Relaxed surfaces of Sc7Zr11B34HgBi (P3m1)

Miller indices refer to the conventional cell with roughly a = 3.2 Å, c = 68.1 Å. A slab's termination, or an adsorbate's site, needn't be the most stable one. Unless it was free, the lattice is the bulk crystal's, which may come from another functional.

A (10-12) slab (136 B, 4 Bi, 4 Hg, 28 Sc and 44 Zr atoms), relaxed in r2SCAN with the first 120 atoms held:
216
Lattice="3.1691 0 0 0 68.3058 0 0 0 29.4128" pbc="T T F"
B 1.585 17.999 11.715
Sc 1.585 41.084 11.741
B 0 53.496 11.824
Hg 1.585 64.718 11.811
Zr 0 9.098 11.916
B 0 32.175 11.941
B 1.585 21.541 12.001
Zr 1.585 44.62 12.026
B 0 57.037 12.109
Bi 1.585 67.79 12.058
Sc 0 12.632 12.201
B 0 35.717 12.226
B 1.585 25.044 12.283
Zr 1.585 48.138 12.31
B 1.585 3.713 12.399
B 0 60.6 12.397
Zr 0 16.163 12.485
B 0 39.262 12.512
B 1.585 28.598 12.57
Sc 1.585 51.67 12.594
B 1.585 7.266 12.686
Zr 0 19.684 12.769
B 0 42.762 12.794
B 1.585 32.101 12.852
Zr 1.585 55.204 12.879
B 1.585 10.806 12.971
Sc 0 23.224 13.055
B 1.585 35.644 13.138
B 0 46.305 13.08
Zr 1.585 58.73 13.164
B 0 3.625 13.31
B 1.585 14.306 13.253
Zr 0 26.747 13.339
B 1.585 39.189 13.424
B 0 49.85 13.365
Sc 1.585 62.167 13.441
B 1.585 17.852 13.539
B 0 7.189 13.597
Sc 0 30.271 13.623
B 0 53.349 13.648
B 1.585 42.688 13.706
B 1.585 21.393 13.825
B 0 10.731 13.883
Zr 0 33.811 13.908
B 0 56.889 13.933
B 1.585 46.231 13.992
Sc 1.585 1.907 14.089
B 1.585 24.897 14.107
B 0 14.232 14.165
Zr 0 37.331 14.192
B 0 60.445 14.22
B 1.585 49.776 14.277
Zr 1.585 5.349 14.367
B 1.585 28.451 14.394
B 0 17.778 14.451
Sc 0 40.864 14.477
Hg 0 64.498 14.546
B 1.585 53.276 14.559
Zr 1.585 8.877 14.651
B 0 21.32 14.737
B 1.585 31.954 14.676
Zr 0 44.399 14.762
B 1.585 56.816 14.845
Bi 0 67.57 14.794
Sc 1.585 12.411 14.936
B 0 24.823 15.019
B 1.585 35.497 14.962
Zr 0 47.918 15.045
B 0 3.492 15.135
B 1.585 60.38 15.132
Zr 1.585 15.943 15.221
B 1.585 39.042 15.248
B 0 28.377 15.306
Sc 0 51.45 15.33
B 0 7.045 15.421
Zr 1.585 19.464 15.505
B 1.585 42.541 15.53
B 0 31.881 15.588
Zr 0 54.984 15.615
B 0 10.586 15.707
Sc 1.585 23.004 15.79
B 1.585 46.084 15.815
B 0 35.423 15.874
Zr 0 58.509 15.899
B 1.585 3.404 16.046
B 0 14.086 15.989
Zr 1.585 26.526 16.074
B 1.585 49.629 16.101
B 0 38.968 16.159
Sc 0 61.946 16.176
B 1.585 6.969 16.333
B 0 17.631 16.275
Sc 1.585 30.05 16.358
B 0 42.468 16.442
B 1.585 53.129 16.383
B 1.585 10.511 16.619
B 0 21.173 16.56
Zr 1.585 33.591 16.644
B 0 46.01 16.727
B 1.585 56.668 16.669
Sc 0 1.687 16.825
B 0 24.676 16.843
B 1.585 14.012 16.901
Zr 1.585 37.11 16.927
B 0 49.555 17.013
B 1.585 60.224 16.955
Zr 0 5.128 17.102
B 0 28.231 17.129
B 1.585 17.558 17.187
Sc 1.585 40.643 17.212
B 0 53.055 17.295
Hg 1.585 64.277 17.282
Zr 0 8.656 17.387
B 0 31.734 17.412
B 1.585 21.099 17.472
Zr 1.585 44.179 17.497
Bi 1.585 67.349 17.53
B 0 56.596 17.581
Sc 0 12.191 17.672
B 0 35.276 17.697
B 1.585 11.234 7.884
B 0 11.185 8.34
B 0 50.242 8.276
B 1.585 21.807 8.746
B 1.585 50.198 8.736
B 0 60.83 9.121
Zr 1.585 9.225 9.194
B 0 21.76 9.217
B 1.585 28.85 9.309
Sc 1.585 12.922 9.52
Zr 0 48.242 9.593
B 1.585 60.783 9.609
Zr 1.585 16.369 9.847
B 0 28.812 9.779
Sc 0 51.942 9.906
B 0 3.858 10.029
B 0 7.604 10.031
Zr 1.585 19.859 10.066
B 1.585 39.409 10.13
B 0 11.025 10.229
Zr 0 55.399 10.24
Sc 1.585 23.494 10.374
B 1.585 46.6 10.439
B 1.585 3.834 10.512
Zr 0 58.903 10.455
B 0 14.561 10.563
B 0 39.377 10.618
B 1.585 50.053 10.623
Zr 1.585 26.921 10.653
Sc 0 62.435 10.717
B 1.585 7.434 10.823
B 0 18.034 10.826
Sc 1.585 30.541 10.935
B 1.585 53.593 10.952
B 1.585 10.942 11.129
B 0 21.619 11.096
B 0 46.413 11.21
B 1.585 57.072 11.219
Zr 1.585 34.009 11.267
Sc 0 2.034 11.387
B 1.585 14.481 11.444
B 0 25.113 11.421
Zr 1.585 37.502 11.486
B 0 49.971 11.523
B 1.585 60.66 11.483
Zr 0 5.617 11.603
B 0 28.676 11.669
B 1.585 24.596 17.744
Zr 1.585 47.673 17.751
B 0 60.206 17.842
B 1.585 3.319 17.898
Zr 0 15.748 17.968
B 1.585 28.156 17.985
B 0 38.83 17.954
Sc 1.585 51.144 18.008
B 1.585 6.849 18.23
Zr 0 19.303 18.197
B 1.585 31.629 18.314
B 0 42.348 18.282
Zr 1.585 54.776 18.367
Sc 0 22.732 18.475
B 1.585 35.238 18.614
B 0 45.905 18.598
Zr 1.585 58.34 18.587
B 0 3.186 18.769
B 1.585 13.844 18.804
Zr 0 26.351 18.76
B 1.585 38.77 18.828
Sc 1.585 61.743 18.916
B 0 6.621 19.002
Sc 0 29.749 19.027
B 1.585 17.483 19.094
B 1.585 42.269 19.183
B 0 52.839 19.175
B 0 13.83 19.31
Zr 0 33.386 19.392
B 1.585 45.717 19.369
B 0 56.523 19.486
B 0 17.426 19.601
B 1.585 24.461 19.633
Zr 0 36.965 19.61
Sc 1.585 1.512 19.655
B 1.585 52.807 19.665
Zr 1.585 4.976 19.769
Sc 0 40.38 19.889
B 1.585 56.47 19.99
B 0 24.422 20.102
B 1.585 31.44 20.194
Zr 0 44.08 20.214
Hg 0 64.135 20.186
B 1.585 35.138 20.513
B 0 31.408 20.682
Bi 0 67.38 20.84
B 0 35.085 21.013
B 1.585 42.121 21.069
B 0 42.074 21.527

A (10-10) slab (136 B, 4 Bi, 4 Hg, 28 Sc and 44 Zr atoms), relaxed in r2SCAN with the first 108 atoms held:
216
Lattice="3.1691 0 0 0 68.0849 0 0 0 26.8928" pbc="T T F"
B 1.585 4.226 11.159
B 1.585 7.803 11.159
B 1.585 11.356 11.159
B 1.585 14.869 11.159
B 1.585 18.426 11.159
B 1.585 21.979 11.159
B 1.585 25.494 11.159
B 1.585 29.059 11.159
B 1.585 32.574 11.159
B 1.585 36.128 11.159
B 1.585 39.684 11.159
B 1.585 43.195 11.159
B 1.585 46.75 11.159
B 1.585 50.306 11.159
B 1.585 53.817 11.159
B 1.585 57.369 11.159
B 1.585 60.945 11.159
Sc 0 2.577 12.074
Zr 0 6.03 12.074
Zr 0 9.57 12.074
Sc 0 13.115 12.074
Zr 0 16.658 12.074
Zr 0 20.191 12.074
Sc 0 23.742 12.074
Zr 0 27.276 12.074
Sc 0 30.811 12.074
Zr 0 34.364 12.074
Zr 0 37.894 12.074
Sc 0 41.439 12.074
Zr 0 44.986 12.074
Zr 0 48.516 12.074
Sc 0 52.059 12.074
Zr 0 55.604 12.074
Zr 0 59.142 12.074
Sc 0 62.59 12.074
Bi 1.585 -0.001 12.989
B 1.585 4.241 12.989
B 1.585 7.806 12.989
B 1.585 11.357 12.989
B 1.585 14.869 12.989
B 1.585 18.426 12.989
B 1.585 21.979 12.989
B 1.585 25.494 12.989
B 1.585 29.06 12.989
B 1.585 32.574 12.989
B 1.585 36.128 12.989
B 1.585 39.685 12.989
B 1.585 43.196 12.989
B 1.585 46.75 12.989
B 1.585 50.306 12.989
B 1.585 53.817 12.989
B 1.585 57.369 12.989
B 1.585 60.936 12.989
Hg 1.585 65.002 12.989
B 0 4.226 13.904
B 0 7.803 13.904
B 0 11.356 13.904
B 0 14.869 13.904
B 0 18.426 13.904
B 0 21.979 13.904
B 0 25.494 13.904
B 0 29.059 13.904
B 0 32.574 13.904
B 0 36.128 13.904
B 0 39.684 13.904
B 0 43.195 13.904
B 0 46.75 13.904
B 0 50.306 13.904
B 0 53.817 13.904
B 0 57.369 13.904
B 0 60.945 13.904
Sc 1.585 2.577 14.819
Zr 1.585 6.03 14.819
Zr 1.585 9.57 14.819
Sc 1.585 13.115 14.819
Zr 1.585 16.658 14.819
Zr 1.585 20.191 14.819
Sc 1.585 23.742 14.819
Zr 1.585 27.276 14.819
Sc 1.585 30.811 14.819
Zr 1.585 34.364 14.819
Zr 1.585 37.894 14.819
Sc 1.585 41.439 14.819
Zr 1.585 44.986 14.819
Zr 1.585 48.516 14.819
Sc 1.585 52.059 14.819
Zr 1.585 55.604 14.819
Zr 1.585 59.142 14.819
Sc 1.585 62.59 14.819
Bi 0 -0.001 15.733
B 0 4.241 15.733
B 0 7.806 15.733
B 0 11.357 15.733
B 0 14.869 15.733
B 0 18.426 15.733
B 0 21.979 15.733
B 0 25.494 15.733
B 0 29.06 15.733
B 0 32.574 15.733
B 0 36.128 15.733
B 0 39.685 15.733
B 0 43.196 15.733
B 0 46.75 15.733
B 0 50.306 15.733
B 0 53.817 15.733
B 0 57.369 15.733
B 0 60.936 15.733
Hg 0 65.002 15.733
B 1.585 7.802 7.825
B 1.585 18.364 7.834
B 1.585 4.182 7.864
B 1.585 11.432 7.869
B 1.585 22.045 7.873
B 1.585 29.062 7.893
B 1.585 39.689 7.893
B 1.585 50.311 7.892
B 1.585 60.901 7.874
B 0 7.807 8.343
B 0 18.348 8.338
B 0 4.163 8.359
B 0 11.443 8.36
B 0 22.053 8.362
B 0 29.061 8.364
B 0 39.681 8.368
B 0 50.302 8.367
B 0 60.894 8.365
Zr 1.585 6.004 9.332
Zr 1.585 9.594 9.333
Zr 1.585 20.179 9.319
Sc 1.585 62.632 9.333
Sc 1.585 2.446 9.355
Sc 1.585 13.208 9.39
Zr 1.585 16.604 9.381
Sc 1.585 23.83 9.39
Zr 1.585 27.244 9.382
Sc 1.585 30.876 9.378
Zr 1.585 34.351 9.427
Zr 1.585 37.854 9.366
Sc 1.585 41.503 9.376
Zr 1.585 44.972 9.428
Zr 1.585 48.477 9.367
Sc 1.585 52.123 9.375
Zr 1.585 55.588 9.428
Zr 1.585 59.092 9.361
Bi 0 68.007 9.693
Hg 0 65.046 10.044
B 0 4.189 10.247
B 0 7.804 10.247
B 0 18.395 10.243
B 0 50.311 10.25
B 0 60.929 10.243
B 0 11.402 10.255
B 0 14.873 10.305
B 0 22.015 10.252
B 0 25.504 10.299
B 0 29.074 10.255
B 0 32.613 10.283
B 0 36.095 10.268
B 0 39.691 10.25
B 0 43.229 10.282
B 0 46.717 10.268
B 0 53.849 10.282
B 0 57.331 10.27
B 1.585 4.242 16.63
B 1.585 7.799 16.63
B 1.585 11.309 16.615
B 1.585 14.859 16.643
B 1.585 18.459 16.625
B 1.585 21.941 16.61
B 1.585 25.479 16.638
B 1.585 29.05 16.594
B 1.585 32.539 16.641
B 1.585 36.159 16.65
B 1.585 39.685 16.589
B 1.585 43.163 16.641
B 1.585 46.782 16.65
B 1.585 50.306 16.589
B 1.585 53.787 16.64
B 1.585 60.991 16.618
B 1.585 57.407 16.651
Zr 0 6.051 17.479
Zr 0 9.557 17.478
Sc 0 13.046 17.521
Zr 0 16.698 17.527
Zr 0 20.202 17.466
Sc 0 23.677 17.514
Zr 0 27.309 17.511
Sc 0 30.723 17.503
Zr 0 37.951 17.513
Sc 0 41.354 17.502
Zr 0 48.573 17.513
Sc 0 51.978 17.503
Zr 0 59.197 17.513
Sc 0 2.622 17.637
Zr 0 34.375 17.574
Zr 0 45 17.573
Zr 0 55.619 17.575
Sc 0 62.607 17.566
B 1.585 14.869 18.524
B 1.585 25.492 18.529
B 1.585 32.501 18.531
B 1.585 43.127 18.532
B 1.585 53.75 18.534
B 1.585 36.206 18.554
B 1.585 46.828 18.554
B 1.585 57.455 18.553
Hg 1.585 65.066 18.641
Bi 1.585 0.277 18.961
B 0 14.863 18.999
B 0 25.492 19
B 0 32.509 19.019
B 0 43.137 19.022
B 0 53.76 19.025
B 0 36.191 19.058
B 0 46.813 19.059
B 0 57.438 19.058
